Relaxed point defects in ScAl3N4 (Cm)

Each is one defect in a periodic cell, named by the atoms that it adds and removes. Nearby atoms may have rearranged, and its site needn't be the most stable one. Unless it was free, the lattice is the bulk crystal's, which may come from another functional.

Ni in place of one Al atom (Al26N36NiSc9, charge -1, atomic moments summing to 1.8 μB), loosely relaxed in r2SCAN:
72
Lattice="0 -9.616 0 8.8604 0 4.8886 -8.485 -4.808 4.9066" pbc="T T T"
N 0.057 -8.018 1.202
N 0.066 -4.808 1.208
N 0.056 -1.598 1.202
Al 1.748 -8.027 2.012
Al 1.752 -4.807 2.026
Al 1.747 -1.591 2.013
Al -1.376 -8.014 2.389
Al -1.373 -4.809 2.385
Al -1.375 -1.606 2.39
N -1.271 -9.617 3.406
N 4.487 -8.001 3.42
N -1.256 -6.407 3.386
N 4.512 -4.809 3.397
N -1.257 -3.212 3.39
N 4.487 -1.617 3.419
N -4.52 -9.617 3.901
N 1.269 -8.027 3.855
N -4.505 -6.41 3.907
N 7.04 -6.414 3.884
N 1.275 -4.81 3.876
N -4.504 -3.207 3.909
N 1.267 -1.592 3.857
N 6.955 -9.612 4.015
Al -5.421 -11.227 4.412
Al 0.354 -9.616 4.395
Al -5.42 -8.007 4.411
Al 6.108 -8.008 4.424
Al 0.362 -6.422 4.388
Al -5.423 -4.809 4.417
Al 6.138 -4.805 4.391
Al 0.363 -3.199 4.391
Al 6.106 -1.604 4.424
Sc -2.696 -9.618 4.906
Sc 3.064 -8.011 4.904
Sc -2.66 -6.397 4.924
Sc 3.092 -4.808 4.897
Sc -2.659 -3.225 4.929
Sc 3.063 -1.61 4.903
N -2.648 -11.217 6.129
N 3.141 -9.619 6.117
N -2.649 -8.02 6.129
N 3.157 -6.406 6.118
N -2.727 -4.813 6.112
N 3.157 -3.213 6.121
N 0.037 -12.725 6.27
N -5.801 -11.219 6.342
N -0.01 -9.62 6.335
N -5.801 -8.013 6.34
N 0.041 -6.515 6.263
N -5.8 -4.809 6.346
N 5.772 -4.808 6.328
N 5.755 -8.001 6.365
N 5.756 -1.613 6.365
Al -0.947 -11.224 6.924
Al 4.83 -9.615 6.933
Al -0.945 -8.016 6.92
Al 4.835 -6.405 6.945
Al 4.836 -3.211 6.946
Ni -0.933 -4.818 6.967
Al -4.087 -11.224 7.296
Al 1.7 -9.619 7.29
Al -4.087 -8.01 7.296
Al 1.687 -6.415 7.261
Al -4.093 -4.809 7.318
Al 1.685 -3.208 7.263
N 1.819 -11.223 8.301
N 1.817 -8.014 8.301
N 1.809 -4.812 8.286
N -1.445 -8.005 8.787
Sc 0.383 -11.221 9.786
Sc 0.383 -8.013 9.787
Sc 0.336 -4.806 9.761

Ni in place of one Al atom (Al26N36NiSc9, charge +1, atomic moments summing to 1.7 μB), loosely relaxed in r2SCAN:
72
Lattice="0 -9.616 0 8.8604 0 4.8886 -8.485 -4.808 4.9066" pbc="T T T"
N 0.063 -8.032 1.205
N 0.056 -4.81 1.221
N 0.063 -1.589 1.204
Al 1.756 -8.015 2.022
Al 1.749 -4.808 2.024
Al 1.756 -1.603 2.021
Al -1.375 -8.022 2.389
Al -1.388 -4.81 2.382
Al -1.374 -1.6 2.389
Al 4.387 -9.617 2.464
N -1.275 -9.618 3.403
N 4.489 -7.994 3.406
N -1.279 -6.415 3.402
N 4.513 -4.809 3.393
N -1.279 -3.207 3.403
N 4.488 -1.623 3.407
N -4.523 -9.617 3.887
N 6.96 -9.618 3.86
N 1.257 -8.017 3.874
N -4.498 -6.4 3.913
N 1.266 -4.809 3.881
N -4.497 -3.217 3.913
N 1.255 -1.601 3.874
Al -5.424 -11.221 4.41
Al 0.346 -9.616 4.398
Al -5.423 -8.012 4.411
Al 6.096 -7.964 4.4
Al 0.358 -6.411 4.366
Al -5.433 -4.809 4.411
Al 6.132 -4.809 4.397
Al 0.358 -3.208 4.365
Al 6.095 -1.655 4.401
Sc -2.667 -12.819 4.921
Sc -8.471 -11.218 4.908
Sc -2.705 -9.615 4.886
Sc -8.473 -8.018 4.907
Sc 3.064 -8.008 4.906
Sc -2.668 -6.41 4.921
Sc 3.091 -4.81 4.896
Sc 3.062 -1.612 4.906
N -2.647 -11.22 6.114
N 3.138 -9.618 6.109
N -2.648 -8.01 6.113
N 3.147 -6.407 6.125
N 3.148 -3.214 6.124
N -2.57 -4.807 6.241
N 0.001 -12.776 6.308
N -5.805 -11.218 6.336
N -0.015 -9.616 6.336
N -5.805 -8.015 6.337
N 5.769 -8.015 6.327
N -0.001 -6.456 6.309
N -5.762 -4.809 6.345
N 5.765 -4.81 6.327
N 5.771 -1.602 6.329
Al -0.964 -11.199 6.936
Al 4.827 -9.617 6.919
Al -0.965 -8.034 6.935
Al 4.839 -6.407 6.935
Al 4.84 -3.212 6.934
Ni -0.905 -4.81 6.964
Al -4.098 -11.211 7.284
Al 1.705 -9.618 7.289
Al -4.098 -8.023 7.285
Al 1.715 -6.418 7.292
Al 1.715 -3.203 7.291
N 1.813 -11.224 8.299
N 1.812 -8.013 8.299
N 1.785 -4.81 8.298
N -1.439 -11.216 8.784
N -1.44 -8.018 8.784
Sc 0.35 -4.81 9.775

Ni in place of one Al atom (Al26N36NiSc9, charge +3), loosely relaxed in r2SCAN:
72
Lattice="0 -9.616 0 8.8604 0 4.8886 -8.485 -4.808 4.9066" pbc="T T T"
Sc -0.065 -9.616 0.094
N 0.062 -8.002 1.246
N 0.061 -1.616 1.245
N 0.055 -4.809 1.274
Al 1.711 -7.9 2.071
Al 1.753 -4.808 2.058
Al 1.71 -1.714 2.071
Al -1.403 -4.81 2.43
Al -1.384 -7.998 2.451
Al -1.383 -1.621 2.451
N -1.239 -9.617 3.407
N 4.649 -7.927 3.427
N 4.547 -4.809 3.384
N 4.65 -1.689 3.426
N -1.351 -6.398 3.509
N -1.351 -3.221 3.508
N -4.486 -9.615 3.885
N 1.283 -8 3.892
N -4.536 -6.4 3.863
N 1.258 -4.808 3.908
N -4.536 -3.214 3.863
N 1.283 -1.615 3.892
Al -5.504 -4.808 4.155
Al -5.411 -11.199 4.393
Al 0.375 -9.616 4.405
Al -5.411 -8.032 4.394
Al 0.338 -6.404 4.411
Al 6.171 -4.808 4.401
Al 0.338 -3.213 4.411
Al 6.212 -7.927 4.461
Al 6.213 -1.689 4.461
Sc -8.44 -11.189 4.916
Sc -2.665 -9.617 4.872
Sc -8.439 -8.045 4.916
Sc 3.14 -8.022 4.86
Sc 3.105 -4.809 4.888
Sc 3.14 -1.593 4.86
Sc -2.788 -6.333 5.01
Sc -2.787 -3.286 5.009
N -2.636 -11.263 6.074
N 3.165 -9.617 6.082
N -2.637 -7.973 6.075
N 3.171 -6.427 6.097
N 3.174 -3.191 6.095
N -5.811 -4.81 6.172
N -5.783 -11.215 6.34
N -0.011 -9.616 6.32
N -5.784 -8.016 6.341
N 5.807 -8.012 6.342
N -0.014 -6.433 6.328
N -4.471 -4.81 6.273
N 5.781 -4.809 6.324
N -0.014 -3.186 6.329
N 5.808 -1.604 6.343
Al -0.939 -11.201 6.924
Al 4.853 -9.616 6.917
Al -0.94 -8.032 6.924
Al 4.87 -6.418 6.905
Al 4.871 -3.199 6.905
Al 1.744 -12.718 7.236
Al 1.742 -6.514 7.238
Al -0.343 -4.81 7.186
Al -4.064 -11.191 7.267
Al 1.72 -9.617 7.259
Al -4.065 -8.043 7.268
Ni -3.442 -4.806 7.608
N 1.597 -4.807 8.185
N 1.83 -11.196 8.297
N 1.831 -8.037 8.297
N -1.507 -4.808 8.706
N -1.376 -11.193 8.78
N -1.376 -8.039 8.781

Ni in place of one Al atom (Al26N36NiSc9, charge -3), loosely relaxed in r2SCAN:
72
Lattice="0 -9.616 0 8.8604 0 4.8886 -8.485 -4.808 4.9066" pbc="T T T"
Sc 0.005 -9.616 0.004
N 0.058 -7.989 1.177
N 0.041 -4.809 1.224
N 0.059 -1.627 1.176
Al 1.74 -8.03 2.04
Al 1.734 -4.808 2.042
Al 1.741 -1.585 2.038
Al -1.356 -8.014 2.394
Al -1.406 -4.808 2.394
Al -1.355 -1.603 2.394
N -1.367 -9.616 3.272
N 4.489 -8.022 3.408
N -1.316 -6.395 3.414
N 4.492 -4.81 3.404
N -1.316 -3.221 3.414
N 4.49 -1.597 3.407
N 1.3 -7.741 3.807
N 1.297 -1.865 3.805
N 7.022 -9.617 3.913
N -4.514 -6.41 3.878
N 6.986 -6.438 3.941
N 1.214 -4.806 3.895
N -4.515 -3.205 3.878
N 6.987 -3.181 3.943
N -4.437 -9.616 3.975
Ni 0.948 -9.611 3.962
Al -5.394 -11.2 4.429
Al -5.393 -8.031 4.428
Al 6.086 -8.022 4.433
Al 0.311 -6.376 4.418
Al -5.427 -4.808 4.373
Al 6.104 -4.809 4.414
Al 0.313 -3.234 4.415
Al 6.087 -1.596 4.433
Sc -2.717 -12.819 4.916
Sc 2.981 -11.123 4.881
Sc -2.516 -9.616 4.913
Sc 2.982 -8.108 4.884
Sc -2.716 -6.414 4.916
Sc 3.033 -4.808 4.886
N -2.643 -11.236 6.144
N -2.643 -7.997 6.145
N 3.123 -6.415 6.101
N -2.657 -4.809 6.139
N 3.123 -3.199 6.099
N -5.788 -11.209 6.331
N 3.201 -9.618 6.254
N -5.787 -8.024 6.331
N 5.767 -7.994 6.338
N -5.773 -4.808 6.255
N 5.741 -4.808 6.339
N 5.767 -1.622 6.338
N -0.041 -6.403 6.381
N -0.041 -3.213 6.378
N -0.084 -9.617 6.721
Al 4.806 -6.427 6.904
Al 4.806 -3.189 6.904
Al -0.97 -11.209 6.998
Al 4.898 -9.615 7.001
Al -0.97 -8.024 6.998
Al -0.977 -4.808 6.968
Al -4.099 -11.227 7.302
Al 1.682 -9.617 7.315
Al -4.099 -8.008 7.302
Al 1.707 -6.421 7.288
Al -4.129 -4.809 7.304
Al 1.707 -3.196 7.285
N 1.85 -11.243 8.337
N 1.849 -7.99 8.338
N 1.802 -4.808 8.287
Sc 0.37 -11.204 9.768
Sc 0.37 -8.028 9.771

Ni in place of one Al atom (Al26N36NiSc9, charge -2, atomic moments summing to 1 μB), loosely relaxed in r2SCAN:
72
Lattice="0 -9.616 0 8.8604 0 4.8886 -8.485 -4.808 4.9066" pbc="T T T"
Sc -0.009 -9.616 0.006
N 0.067 -7.991 1.184
N 0.051 -4.808 1.203
N 0.068 -1.624 1.185
Al 1.748 -7.983 2.02
Al 1.742 -4.808 2.022
Al 1.748 -1.631 2.022
Al -1.372 -8.007 2.372
Al -1.391 -4.808 2.381
Al -1.371 -1.609 2.373
N -1.447 -9.616 3.236
N 4.486 -8.019 3.399
N -1.292 -6.399 3.394
N 4.503 -4.808 3.391
N -1.292 -3.216 3.394
N 4.487 -1.599 3.399
N 1.311 -7.839 3.813
N 1.309 -1.769 3.816
N -4.458 -9.616 3.948
N 7.026 -9.616 3.883
N -4.521 -6.404 3.883
N 7.016 -6.423 3.897
N 1.232 -4.806 3.871
N -4.521 -3.212 3.883
N 7.017 -3.194 3.898
Al -5.398 -11.2 4.407
Al -5.398 -8.032 4.407
Al 6.1 -8.013 4.404
Al 0.34 -6.4 4.386
Al -5.437 -4.808 4.406
Al 6.119 -4.808 4.393
Al 0.34 -3.212 4.387
Al 6.101 -1.603 4.404
Ni 0.595 -9.608 4.484
Sc 3.014 -11.163 4.901
Sc -2.554 -9.616 4.898
Sc 3.013 -8.071 4.902
Sc -2.702 -6.413 4.892
Sc 3.047 -4.81 4.87
Sc -2.702 -3.204 4.892
N -2.638 -11.241 6.126
N -2.637 -7.992 6.127
N 3.126 -6.408 6.1
N -2.654 -4.809 6.119
N 3.126 -3.211 6.099
N 3.231 -9.618 6.212
N -5.785 -11.204 6.32
N -5.785 -8.028 6.321
N 5.767 -7.976 6.309
N -0.022 -6.404 6.347
N -5.809 -4.808 6.333
N 5.753 -4.808 6.324
N -0.023 -3.211 6.348
N 5.767 -1.641 6.308
N -0.044 -9.616 6.532
Al -0.952 -11.214 6.949
Al -0.95 -8.018 6.949
Al 4.813 -6.415 6.902
Al -0.963 -4.808 6.935
Al 4.813 -3.202 6.902
Al 4.934 -9.617 6.983
Al -4.087 -11.224 7.288
Al 1.709 -9.618 7.28
Al -4.087 -8.01 7.287
Al 1.705 -6.412 7.284
Al -4.101 -4.809 7.295
Al 1.705 -3.207 7.284
N 1.838 -11.232 8.308
N 1.838 -8.003 8.308
N 1.799 -4.809 8.303
Sc 0.378 -11.211 9.762
Sc 0.379 -8.02 9.764

Ni in place of one Al atom (Al26N36NiSc9, charge +2, atomic moments summing to 0.9 μB), loosely relaxed in r2SCAN:
72
Lattice="0 -9.616 0 8.8604 0 4.8886 -8.485 -4.808 4.9066" pbc="T T T"
N 0.063 -8.031 1.211
N 0.055 -4.81 1.22
N 0.063 -1.59 1.21
Al 1.755 -8.012 2.026
Al 1.753 -4.809 2.015
Al 1.755 -1.607 2.025
Al -1.379 -8.026 2.388
Al -1.395 -4.811 2.371
Al -1.378 -1.597 2.388
Al 4.367 -9.616 2.478
N -1.28 -9.619 3.404
N 4.494 -7.993 3.402
N -1.289 -6.414 3.403
N 4.519 -4.809 3.379
N -1.29 -3.21 3.403
N 4.49 -1.624 3.403
N -4.527 -9.618 3.882
N 1.251 -8.012 3.886
N -4.498 -6.401 3.91
N 1.272 -4.81 3.87
N -4.498 -3.216 3.91
N 1.248 -1.609 3.886
Al 0.359 -6.398 4.339
Al 0.357 -3.225 4.338
Al -5.426 -11.22 4.408
Al 0.34 -9.618 4.394
Al -5.424 -8.014 4.41
Al 6.09 -7.954 4.407
Al -5.426 -4.809 4.423
Al 6.131 -4.809 4.395
Al 6.089 -1.666 4.407
Sc -8.469 -11.219 4.911
Sc 3.062 -11.228 4.911
Sc -2.71 -9.613 4.883
Sc -8.47 -8.017 4.91
Sc 3.065 -8.006 4.908
Sc -2.677 -6.399 4.911
Sc 3.099 -4.81 4.885
Sc -2.676 -3.21 4.911
Sc 8.846 -0.001 4.881
N -2.644 -11.232 6.104
N 3.134 -9.616 6.106
N -2.644 -7.994 6.104
N 3.149 -6.403 6.121
N 3.15 -3.218 6.12
N -5.808 -11.221 6.332
N -0.017 -9.616 6.336
N -5.807 -8.014 6.332
N 5.769 -8.017 6.321
N 0.003 -6.399 6.321
N -2.545 -4.805 6.29
N 5.764 -4.81 6.32
N 0.003 -3.218 6.318
N 5.77 -1.601 6.323
N -5.759 -4.81 6.356
Al -0.982 -11.193 6.95
Al 4.825 -9.617 6.916
Al -0.983 -8.039 6.95
Al 4.842 -6.405 6.93
Al 4.841 -3.215 6.929
Ni -0.905 -4.811 6.971
Al -4.101 -11.209 7.274
Al 1.707 -9.617 7.289
Al -4.101 -8.024 7.275
Al 1.748 -6.401 7.312
Al 1.747 -3.217 7.311
N 1.806 -11.226 8.291
N 1.808 -8.008 8.291
N 1.801 -4.809 8.321
N -1.516 -4.81 8.74
N -1.439 -11.22 8.788
N -1.44 -8.014 8.788

Ni in place of one Al atom (Al26N36NiSc9, atomic moments summing to 2.6 μB), relaxed in r2SCAN:
72
Lattice="0 -9.616 0 8.8604 0 4.8886 -8.485 -4.808 4.9066" pbc="T T T"
N 0.06 -8.025 1.207
N 0.062 -4.81 1.216
N 0.06 -1.595 1.207
Al 1.749 -8.019 2.023
Al 1.75 -4.809 2.029
Al 1.75 -1.599 2.022
Al -1.376 -8.019 2.388
Al -1.378 -4.811 2.387
Al -1.375 -1.601 2.388
N -1.271 -9.618 3.405
N 4.498 -8.005 3.407
N -1.269 -6.412 3.4
N 4.511 -4.81 3.397
N -1.269 -3.208 3.399
N 4.497 -1.614 3.408
N -4.52 -9.617 3.893
N 6.996 -9.617 3.925
N 1.26 -8.018 3.877
N -4.51 -6.41 3.903
N 1.266 -4.808 3.885
N -4.509 -3.208 3.903
N 1.26 -1.599 3.875
Al -5.425 -11.221 4.412
Al 0.35 -9.616 4.402
Al -5.425 -8.014 4.413
Al 6.117 -7.998 4.402
Al 0.357 -6.413 4.387
Al -5.427 -4.809 4.416
Al 6.131 -4.809 4.399
Al 0.357 -3.204 4.385
Al 6.116 -1.62 4.403
Sc -8.475 -11.221 4.905
Sc -2.699 -9.617 4.897
Sc -8.476 -8.013 4.905
Sc 3.073 -8.012 4.9
Sc -2.683 -6.414 4.908
Sc 3.089 -4.81 4.897
Sc -2.683 -3.204 4.908
Sc 3.071 -1.608 4.901
N -2.646 -11.218 6.122
N 3.139 -9.618 6.113
N -2.646 -8.016 6.122
N 3.148 -6.41 6.118
N -2.667 -4.809 6.134
N 3.148 -3.21 6.117
N 0.017 -12.766 6.314
N -5.802 -11.219 6.343
N -0.016 -9.616 6.34
N -5.802 -8.015 6.343
N 5.764 -8.011 6.338
N 0.015 -6.466 6.315
N -5.789 -4.809 6.35
N 5.767 -4.809 6.333
N 5.765 -1.606 6.339
Al -0.958 -11.212 6.936
Al 4.829 -9.617 6.925
Al -0.958 -8.021 6.937
Al 4.834 -6.41 6.933
Ni -0.947 -4.808 6.926
Al 4.834 -3.208 6.933
Al -4.089 -11.22 7.292
Al 1.703 -9.618 7.29
Al -4.089 -8.016 7.292
Al 1.707 -6.414 7.288
Al -4.094 -4.81 7.325
Al 1.708 -3.207 7.288
N 1.815 -11.221 8.303
N 1.815 -8.016 8.303
N 1.816 -4.811 8.297
N -1.443 -11.217 8.79
N -1.444 -8.016 8.79
Sc 0.359 -4.81 9.766

Ge in place of one N atom (Al27GeN35Sc9, charge -1), loosely relaxed in r2SCAN:
72
Lattice="0 -9.616 0 8.8604 0 4.8886 -8.485 -4.808 4.9066" pbc="T T T"
N -0.085 -7.919 1.216
N -0.086 -1.697 1.212
N 0.027 -4.809 1.257
Al 1.558 -7.794 2.102
Al 1.719 -4.808 2.058
Al 1.558 -1.822 2.101
Al -1.443 -11.235 2.442
Al -1.444 -7.997 2.442
Al -1.426 -4.809 2.418
N -1.297 -9.616 3.418
N 4.508 -4.81 3.399
N 4.68 -7.965 3.488
N -1.35 -6.394 3.462
N -1.351 -3.224 3.462
N 4.68 -1.653 3.487
N -4.525 -6.451 3.748
N -4.525 -3.162 3.746
N -4.539 -9.615 3.874
N 1.152 -7.95 3.944
N 1.204 -4.808 3.915
N 1.15 -1.666 3.943
N 7.155 -0.001 3.948
Al -5.421 -4.808 4.052
Al -5.441 -11.224 4.398
Al 0.316 -9.616 4.403
Al -5.441 -8.007 4.398
Al 6.131 -4.808 4.379
Al 6.268 -8.002 4.478
Al 0.266 -6.385 4.467
Al 0.265 -3.231 4.465
Al 6.266 -1.614 4.479
Sc 3.076 -8.04 4.778
Sc 3.074 -1.575 4.776
Sc -2.732 -9.617 4.894
Sc -2.801 -6.36 4.943
Sc 3.059 -4.808 4.873
Sc -2.803 -3.258 4.942
Sc -8.242 -4.807 5.021
N 3.144 -6.458 6.025
N 3.144 -3.158 6.025
N -2.666 -11.229 6.104
N 3.122 -9.616 6.051
N -2.666 -8.006 6.105
N -2.407 -4.809 6.168
N 5.771 -11.197 6.348
N -0.037 -9.615 6.334
N 5.771 -8.035 6.347
Ge -5.727 -4.807 6.331
N 5.749 -4.808 6.296
N 0.003 -12.784 6.365
N -5.822 -11.147 6.369
N -5.821 -8.084 6.369
N 0.002 -6.448 6.366
Al 4.835 -6.453 6.836
Al 4.834 -3.163 6.835
Al -0.968 -11.219 6.92
Al 4.803 -9.616 6.901
Al -0.968 -8.013 6.92
Al -0.776 -4.808 7.019
Al 1.7 -9.617 7.249
Al 1.713 -6.466 7.214
Al 1.712 -3.152 7.214
Al -4.075 -11.232 7.313
Al -4.075 -8.003 7.314
Al -3.683 -4.809 7.49
N 1.759 -4.809 8.099
N 1.819 -11.208 8.279
N 1.819 -8.025 8.278
N -1.412 -11.183 8.775
N -1.413 -8.048 8.776
Sc 0.379 -11.176 9.767
Sc 0.378 -8.059 9.766

Ge in place of one N atom (Al27GeN35Sc9, charge +1, atomic moments summing to 1.2 μB), loosely relaxed in r2SCAN:
72
Lattice="0 -9.616 0 8.8604 0 4.8886 -8.485 -4.808 4.9066" pbc="T T T"
N -0.029 -7.992 1.196
N 0.052 -4.806 1.24
N -0.033 -1.624 1.191
Al 1.729 -4.808 2.057
Al 1.524 -7.766 2.167
Al 1.519 -1.86 2.154
Al -1.426 -11.219 2.434
Al -1.424 -8.012 2.435
Al -1.412 -4.808 2.395
N -1.293 -9.616 3.417
N -1.318 -6.399 3.425
N 4.506 -4.807 3.388
N -1.316 -3.215 3.424
N 4.637 -7.949 3.477
N 4.629 -1.657 3.471
N 6.973 -9.615 3.849
N -4.526 -6.454 3.766
N -4.531 -3.174 3.774
N -4.537 -9.618 3.883
N 1.225 -4.806 3.907
N 1.159 -11.266 3.956
N 1.152 -7.958 3.967
Al -5.418 -4.82 4.025
Al -5.44 -11.222 4.383
Al 0.302 -9.613 4.429
Al -5.439 -8.015 4.38
Al 6.13 -4.807 4.38
Al 6.21 -7.93 4.5
Al 0.277 -6.375 4.46
Al 0.28 -3.236 4.457
Al 6.207 -1.681 4.498
Sc 3.068 -8.036 4.818
Sc 3.067 -1.584 4.823
Sc -2.727 -9.617 4.902
Sc -2.77 -6.385 4.901
Sc -8.448 -4.807 4.888
Sc 3.073 -4.81 4.878
Sc -2.768 -3.23 4.901
N -2.66 -11.234 6.106
N 3.128 -9.617 6.072
N -2.662 -7.999 6.104
N 3.143 -6.446 6.051
N -2.472 -4.806 6.115
N 3.144 -3.177 6.053
N -0.038 -9.615 6.344
N 5.753 -4.809 6.295
N -0.005 -12.791 6.354
N -5.825 -11.198 6.365
N -5.823 -8.034 6.364
N 5.779 -8.03 6.351
N -0.008 -6.439 6.356
Ge -5.625 -4.798 6.354
N 5.777 -1.59 6.352
Al 4.84 -6.445 6.848
Al -0.966 -11.213 6.922
Al 4.808 -9.617 6.914
Al -0.97 -8.016 6.92
Al -0.795 -4.807 6.922
Al 4.838 -3.178 6.852
Al 1.702 -6.468 7.219
Al 1.703 -3.154 7.222
Al -4.07 -11.22 7.303
Al 1.693 -9.62 7.259
Al -4.07 -8.009 7.302
Al -3.384 -4.802 7.684
N 1.728 -4.812 8.146
N 1.811 -11.213 8.282
N 1.81 -8.026 8.28
N -1.411 -11.186 8.785
N -1.416 -8.041 8.782
Sc 0.39 -11.182 9.768
Sc 0.385 -8.051 9.762

Ge in place of one N atom (Al27GeN35Sc9, charge +3), loosely relaxed in r2SCAN:
72
Lattice="0 -9.616 0 8.8604 0 4.8886 -8.485 -4.808 4.9066" pbc="T T T"
Sc 0.058 -9.618 0.065
N 0.04 -8.017 1.249
N 0.022 -1.609 1.24
N 0.089 -4.805 1.251
Al 1.758 -4.813 2.073
Al 1.563 -7.77 2.227
Al 1.535 -1.883 2.208
Al -1.399 -4.809 2.388
Al -1.408 -11.214 2.469
Al -1.402 -8.02 2.466
Al 5.172 -9.605 2.932
N -1.321 -6.386 3.433
N 4.52 -4.803 3.378
N -1.322 -3.233 3.436
N -1.288 -9.617 3.45
N 4.656 -7.942 3.538
N 4.642 -1.654 3.53
N -4.556 -6.454 3.738
N -4.573 -3.179 3.748
Al -5.517 -4.83 3.825
N -4.528 -9.619 3.905
N 1.24 -4.806 3.911
N 1.183 -11.251 3.976
N 1.18 -7.973 3.997
Al -5.443 -11.215 4.367
Al -5.438 -8.018 4.364
Al 0.276 -6.375 4.443
Al 6.142 -4.807 4.383
Al 0.278 -3.241 4.445
Al 0.302 -9.612 4.462
Al 6.231 -7.889 4.528
Al 6.222 -1.718 4.527
Sc -2.818 -12.84 4.878
Sc -8.453 -11.192 4.909
Sc 3.086 -11.195 4.86
Sc -2.724 -9.615 4.932
Sc -8.464 -8.047 4.894
Sc 3.092 -8.04 4.859
Sc -2.813 -6.387 4.877
Sc 3.091 -4.809 4.875
N -3.505 -4.804 6.043
N -2.665 -11.266 6.105
N 3.143 -9.618 6.109
N -2.669 -7.964 6.103
N 3.153 -6.434 6.068
N 3.153 -3.185 6.067
Ge -5.381 -4.768 6.157
N -0.049 -12.788 6.326
N -0.058 -6.44 6.325
N 5.765 -4.808 6.293
N -5.789 -11.258 6.369
N -0.05 -9.615 6.359
N -5.789 -7.973 6.369
N 5.815 -8.034 6.366
N 5.812 -1.588 6.371
Al 4.868 -6.451 6.835
Al 4.863 -3.174 6.839
Al -0.981 -11.209 6.93
Al 4.832 -9.617 6.938
Al -0.988 -8.021 6.925
Al 1.699 -12.688 7.179
Al 1.691 -6.552 7.168
Al -0.315 -4.807 7.172
Al -4.042 -11.236 7.331
Al 1.682 -9.618 7.266
Al -4.045 -7.986 7.329
N 1.541 -4.813 8.029
N 1.795 -11.204 8.291
N 1.797 -8.031 8.288
N -1.493 -4.805 8.698
N -1.383 -11.179 8.797
N -1.397 -8.045 8.791

Ge in place of one N atom (Al27GeN35Sc9, atomic moments summing to 0.6 μB), loosely relaxed in r2SCAN:
72
Lattice="0 -9.616 0 8.8604 0 4.8886 -8.485 -4.808 4.9066" pbc="T T T"
N -0.078 -7.947 1.206
N 0.046 -4.806 1.249
N -0.075 -1.666 1.203
Al 1.504 -7.796 2.143
Al 1.727 -4.808 2.06
Al 1.505 -1.827 2.137
Al -1.447 -11.226 2.439
Al -1.449 -8.004 2.441
Al -1.415 -4.809 2.408
N -1.295 -9.616 3.42
N -1.337 -6.396 3.448
N 4.501 -4.807 3.391
N -1.333 -3.217 3.445
N 4.666 -7.962 3.484
N 4.661 -1.65 3.482
N -4.527 -6.452 3.754
N -4.528 -3.173 3.761
N -4.542 -9.618 3.886
N 1.214 -4.807 3.91
N 1.158 -11.266 3.951
N 1.153 -7.961 3.958
Al -5.426 -4.817 4.014
Al -5.441 -11.228 4.387
Al 0.304 -9.614 4.427
Al -5.44 -8.008 4.384
Al 6.128 -4.808 4.381
Al 6.248 -7.985 4.483
Al 0.271 -6.382 4.466
Al 0.274 -3.231 4.464
Al 6.246 -1.629 4.482
Sc 3.08 -8.04 4.797
Sc 3.081 -1.579 4.802
Sc -2.731 -9.617 4.901
Sc -2.787 -6.362 4.929
Sc 3.063 -4.809 4.878
Sc -2.781 -3.252 4.928
Sc -8.317 -4.806 4.965
N 3.147 -6.455 6.034
N 3.149 -3.165 6.037
N -2.664 -11.234 6.104
N 3.122 -9.617 6.064
N -2.665 -7.999 6.103
N -2.392 -4.807 6.142
N 5.768 -11.198 6.349
N -0.042 -9.616 6.345
N 5.769 -8.037 6.348
Ge -5.645 -4.798 6.324
N 5.751 -4.809 6.298
N 0.005 -12.779 6.358
N -5.824 -11.203 6.371
N -5.823 -8.028 6.371
N 0.004 -6.453 6.359
Al 4.84 -6.452 6.839
Al 4.839 -3.168 6.842
Al -0.969 -11.219 6.924
Al 4.8 -9.616 6.911
Al -0.971 -8.012 6.922
Al -0.763 -4.808 6.991
Al 1.708 -6.473 7.209
Al 1.708 -3.149 7.211
Al -4.064 -11.233 7.316
Al 1.694 -9.62 7.256
Al -4.064 -7.998 7.316
Al -3.588 -4.805 7.527
N 1.74 -4.811 8.101
N 1.814 -11.213 8.283
N 1.813 -8.025 8.282
N -1.415 -11.185 8.781
N -1.418 -8.045 8.78
N -1.382 -4.808 8.823
Sc 0.378 -11.176 9.766
Sc 0.376 -8.054 9.762

Ge in place of one N atom (Al27GeN35Sc9, charge +2, atomic moments summing to 0.6 μB), loosely relaxed in r2SCAN:
72
Lattice="0 -9.616 0 8.8604 0 4.8886 -8.485 -4.808 4.9066" pbc="T T T"
Sc 0.109 -9.617 0.091
N 0.022 -7.996 1.246
N 0.018 -1.622 1.245
N 0.063 -4.808 1.259
Al 1.747 -4.808 2.068
Al 1.604 -7.766 2.172
Al 1.6 -1.85 2.169
Al -1.414 -4.809 2.402
Al -1.402 -11.224 2.471
Al -1.401 -8.009 2.469
Al 5.17 -9.616 2.914
N -1.288 -9.615 3.442
N 4.532 -4.808 3.392
N 4.669 -7.943 3.532
N -1.338 -6.383 3.451
N -1.341 -3.236 3.453
N 4.668 -1.672 3.534
N -4.579 -6.449 3.739
N -4.583 -3.167 3.738
N -4.522 -9.615 3.892
Al -5.511 -4.81 3.917
N 1.229 -4.807 3.914
N 1.171 -11.265 3.958
N 1.175 -7.965 3.961
Al -5.443 -11.204 4.381
Al 0.311 -9.614 4.438
Al -5.442 -8.026 4.382
Al 0.275 -6.378 4.44
Al 6.149 -4.808 4.388
Al 0.273 -3.238 4.441
Al 6.24 -7.898 4.526
Al 6.24 -1.717 4.529
Sc 3.085 -8.045 4.826
Sc 3.08 -1.572 4.825
Sc -2.847 -12.849 4.893
Sc -8.451 -11.184 4.908
Sc -2.719 -9.616 4.925
Sc -8.452 -8.049 4.905
Sc -2.843 -6.384 4.892
Sc 3.084 -4.809 4.867
N 3.153 -6.446 6.043
N -3.545 -4.81 6.034
N 3.153 -3.172 6.042
N -2.664 -11.261 6.106
N 3.142 -9.618 6.09
N -2.666 -7.972 6.106
N -0.039 -12.79 6.334
N -0.045 -9.616 6.345
N -0.041 -6.443 6.333
Ge -5.486 -4.803 6.269
N 5.757 -4.808 6.296
N -5.796 -11.188 6.367
N -5.797 -8.041 6.368
N 5.812 -8.028 6.367
N 5.814 -1.588 6.372
Al 4.852 -6.448 6.839
Al 4.851 -3.17 6.839
Al -0.978 -11.211 6.926
Al 4.831 -9.616 6.927
Al -0.98 -8.022 6.926
Al 1.72 -12.688 7.179
Al 1.718 -6.545 7.177
Al -0.294 -4.809 7.189
Al -4.053 -11.229 7.324
Al 1.686 -9.617 7.257
Al -4.053 -8.002 7.324
N 1.565 -4.809 8.03
N 1.801 -11.197 8.287
N 1.803 -8.036 8.286
N -1.479 -4.808 8.702
N -1.379 -11.181 8.794
N -1.381 -8.05 8.794
